Relaxed crystal structures

ThNiSi2 (Cmcm), relaxed in r2SCAN:
{"group": "Cmcm", "cell": {"a": 4.141, "b": 16.354, "c": 4.09}, "sites": [["Th", "4c", 0, 0.1062, 0.25], ["Ni", "4c", 0, 0.3189, 0.25], ["Si", "4c", 0, 0.4606, 0.25], ["Si", "4c", 0, 0.7509, 0.25]]}

NdNi2Si (Cmcm), relaxed in r2SCAN:
{"group": "Cmcm", "cell": {"a": 3.973, "b": 16.876, "c": 3.95}, "sites": [["Nd", "4c", 0, 0.1023, 0.25], ["Ni", "4c", 0, 0.4599, 0.25], ["Ni", "4c", 0, 0.7513, 0.25], ["Si", "4c", 0, 0.3199, 0.25]]}
